Relaxed surfaces of ZnNi4O8 (R-3m)

Miller indices refer to the conventional cell with roughly a = 5.7 Å, c = 15.0 Å. A slab's termination, or an adsorbate's site, needn't be the most stable one. Unless it was free, the lattice is the bulk crystal's, which may come from another functional.

A (0001) slab (16 Ni, 32 O and 4 Zn atoms), relaxed in r2SCAN:
52
Lattice="5.6467 0 0 0 9.7781 0 0 0 23.8334" pbc="T T F"
Zn 2.823 8.171 7.254
O 2.823 6.598 8.388
O 1.47 8.936 8.413
O 4.176 8.936 8.413
O 2.823 1.64 8.517
O 0 1.718 8.524
O 1.377 4.04 8.536
O 4.27 4.04 8.536
O 0 6.5 8.464
Ni 0 4.871 9.432
Ni 1.398 7.324 9.425
Ni 4.249 7.324 9.425
Ni 0 0.033 9.503
Ni 2.823 0.025 9.457
Ni 1.405 2.453 9.462
Ni 4.242 2.453 9.462
Ni 2.823 4.861 9.504
O 0 3.269 10.403
O 1.334 5.772 10.424
O 4.313 5.772 10.424
O 0 8.019 10.434
O 2.823 8.146 10.361
O 1.524 0.858 10.47
O 4.123 0.858 10.47
O 2.823 3.131 10.501
Zn 2.823 1.65 11.928
Zn 0 6.508 11.905
O 0 5.027 13.332
O 2.823 0.138 13.399
O 1.489 2.386 13.41
O 4.158 2.386 13.41
O 2.823 4.888 13.43
O 1.299 7.3 13.363
O 4.347 7.3 13.363
O 0 0.012 13.473
Ni 0 3.296 14.329
Ni 2.823 8.124 14.33
Ni 1.426 0.833 14.409
Ni 4.221 0.833 14.409
Ni 2.823 3.286 14.402
Ni 1.418 5.704 14.371
Ni 4.228 5.704 14.371
Ni 0 8.132 14.376
O 1.446 4.118 15.297
O 4.2 4.118 15.297
O 2.823 6.44 15.309
O 0 6.517 15.316
O 0 1.559 15.446
O 2.823 1.657 15.369
O 1.353 8.999 15.421
O 4.294 8.999 15.421
Zn 0 9.763 16.58

A (0001) slab with OH added as an adsorbate (1 H, 16 Ni, 33 O and 4 Zn atoms, net moment 0.7 μB), relaxed in r2SCAN with the first 35 atoms held:
54
Lattice="5.6467 0 0 0 9.7781 0 0 0 23.8334" pbc="T T F"
Zn 2.823 8.171 6.004
O 2.823 6.598 7.138
O 0 6.5 7.214
O 1.47 8.936 7.163
O 4.176 8.936 7.163
O 2.823 1.64 7.267
O 0 1.718 7.274
O 1.377 4.04 7.286
O 4.27 4.04 7.286
Ni 2.823 0.025 8.207
Ni 1.405 2.453 8.212
Ni 4.242 2.453 8.212
Ni 0 4.871 8.182
Ni 1.398 7.324 8.175
Ni 4.249 7.324 8.175
Ni 0 0.033 8.253
Ni 2.823 4.861 8.254
O 2.823 8.146 9.111
O 1.524 0.858 9.22
O 4.123 0.858 9.22
O 0 3.269 9.153
O 1.334 5.772 9.174
O 4.313 5.772 9.174
O 0 8.019 9.184
O 2.823 3.131 9.251
Zn 2.823 1.65 10.678
Zn 0 6.508 10.655
O 2.823 0.138 12.149
O 0 5.027 12.082
O 1.299 7.3 12.113
O 4.347 7.3 12.113
O 0 0.012 12.223
O 1.489 2.386 12.16
O 4.158 2.386 12.16
O 2.823 4.888 12.18
Ni 0 3.263 13.067
Ni 2.823 3.274 13.146
Ni 1.413 5.705 13.113
Ni 4.234 5.705 13.113
Ni 0.002 8.147 13.131
Ni 2.823 8.133 13.118
Ni 1.41 0.815 13.163
Ni 4.237 0.817 13.162
O 1.409 4.092 14.019
O 4.239 4.092 14.019
O 2.824 1.637 14.099
O 2.824 6.431 14.054
O 0 6.521 14.054
O 1.321 9.014 14.137
O 4.334 9.019 14.147
O 5.646 1.502 14.16
Zn 5.613 9.704 15.604
O 0.265 9.753 17.354
H 5.118 9.682 17.89

A (0001) slab (16 Ni, 32 O and 4 Zn atoms), relaxed in HSE06+D4 with the first 35 atoms held:
52
Lattice="5.6467 0 0 0 9.7781 0 0 0 23.8334" pbc="T T F"
Zn 2.823 8.171 6.004
O 2.823 6.598 7.138
O 0 6.5 7.214
O 1.47 8.936 7.163
O 4.176 8.936 7.163
O 2.823 1.64 7.267
O 0 1.718 7.274
O 1.377 4.04 7.286
O 4.27 4.04 7.286
Ni 2.823 0.025 8.207
Ni 1.405 2.453 8.212
Ni 4.242 2.453 8.212
Ni 0 4.871 8.182
Ni 1.398 7.324 8.175
Ni 4.249 7.324 8.175
Ni 0 0.033 8.253
Ni 2.823 4.861 8.254
O 2.823 8.146 9.111
O 1.524 0.858 9.22
O 4.123 0.858 9.22
O 0 3.269 9.153
O 1.334 5.772 9.174
O 4.313 5.772 9.174
O 0 8.019 9.184
O 2.823 3.131 9.251
Zn 2.823 1.65 10.678
Zn 0 6.508 10.655
O 2.823 0.138 12.149
O 0 5.027 12.082
O 1.299 7.3 12.113
O 4.347 7.3 12.113
O 0 0.012 12.223
O 1.489 2.386 12.16
O 4.158 2.386 12.16
O 2.823 4.888 12.18
Ni 1.425 0.837 13.13
Ni 4.222 0.837 13.13
Ni 0 3.313 13.09
Ni 2.823 3.305 13.14
Ni 1.427 5.701 13.11
Ni 4.22 5.701 13.11
Ni 0 8.122 13.105
Ni 2.823 8.123 13.079
O 2.823 6.422 14.044
O 0 6.527 14.031
O 2.823 1.636 14.068
O 1.503 4.152 14.052
O 4.143 4.152 14.052
O 1.337 9.007 14.145
O 4.31 9.007 14.145
O 0 1.531 14.157
Zn 0 9.749 15.304

A (0001) slab with OH added as an adsorbate (1 H, 16 Ni, 33 O and 4 Zn atoms, net moment 1 μB), relaxed in HSE06+D4 with the first 35 atoms held:
54
Lattice="5.6467 0 0 0 9.7781 0 0 0 23.8334" pbc="T T F"
Zn 2.823 8.171 6.004
O 2.823 6.598 7.138
O 0 6.5 7.214
O 1.47 8.936 7.163
O 4.176 8.936 7.163
O 2.823 1.64 7.267
O 0 1.718 7.274
O 1.377 4.04 7.286
O 4.27 4.04 7.286
Ni 2.823 0.025 8.207
Ni 1.405 2.453 8.212
Ni 4.242 2.453 8.212
Ni 0 4.871 8.182
Ni 1.398 7.324 8.175
Ni 4.249 7.324 8.175
Ni 0 0.033 8.253
Ni 2.823 4.861 8.254
O 2.823 8.146 9.111
O 1.524 0.858 9.22
O 4.123 0.858 9.22
O 0 3.269 9.153
O 1.334 5.772 9.174
O 4.313 5.772 9.174
O 0 8.019 9.184
O 2.823 3.131 9.251
Zn 2.823 1.65 10.678
Zn 0 6.508 10.655
O 2.823 0.138 12.149
O 0 5.027 12.082
O 1.299 7.3 12.113
O 4.347 7.3 12.113
O 0 0.012 12.223
O 1.489 2.386 12.16
O 4.158 2.386 12.16
O 2.823 4.888 12.18
Ni 0.001 3.258 13.033
Ni 1.406 0.809 13.148
Ni 4.24 0.81 13.147
Ni 2.823 3.269 13.124
Ni 1.413 5.704 13.093
Ni 4.234 5.704 13.093
Ni 0.001 8.147 13.114
Ni 2.824 8.132 13.118
O 1.396 4.077 13.973
O 4.252 4.077 13.973
O 2.824 6.381 14.042
O 0 6.525 14.019
O 5.646 1.5 14.119
O 2.824 1.632 14.065
O 1.3 9.029 14.114
O 4.351 9.033 14.123
Zn 5.625 9.692 15.613
O 0.29 9.761 17.355
H 5.152 9.751 17.904
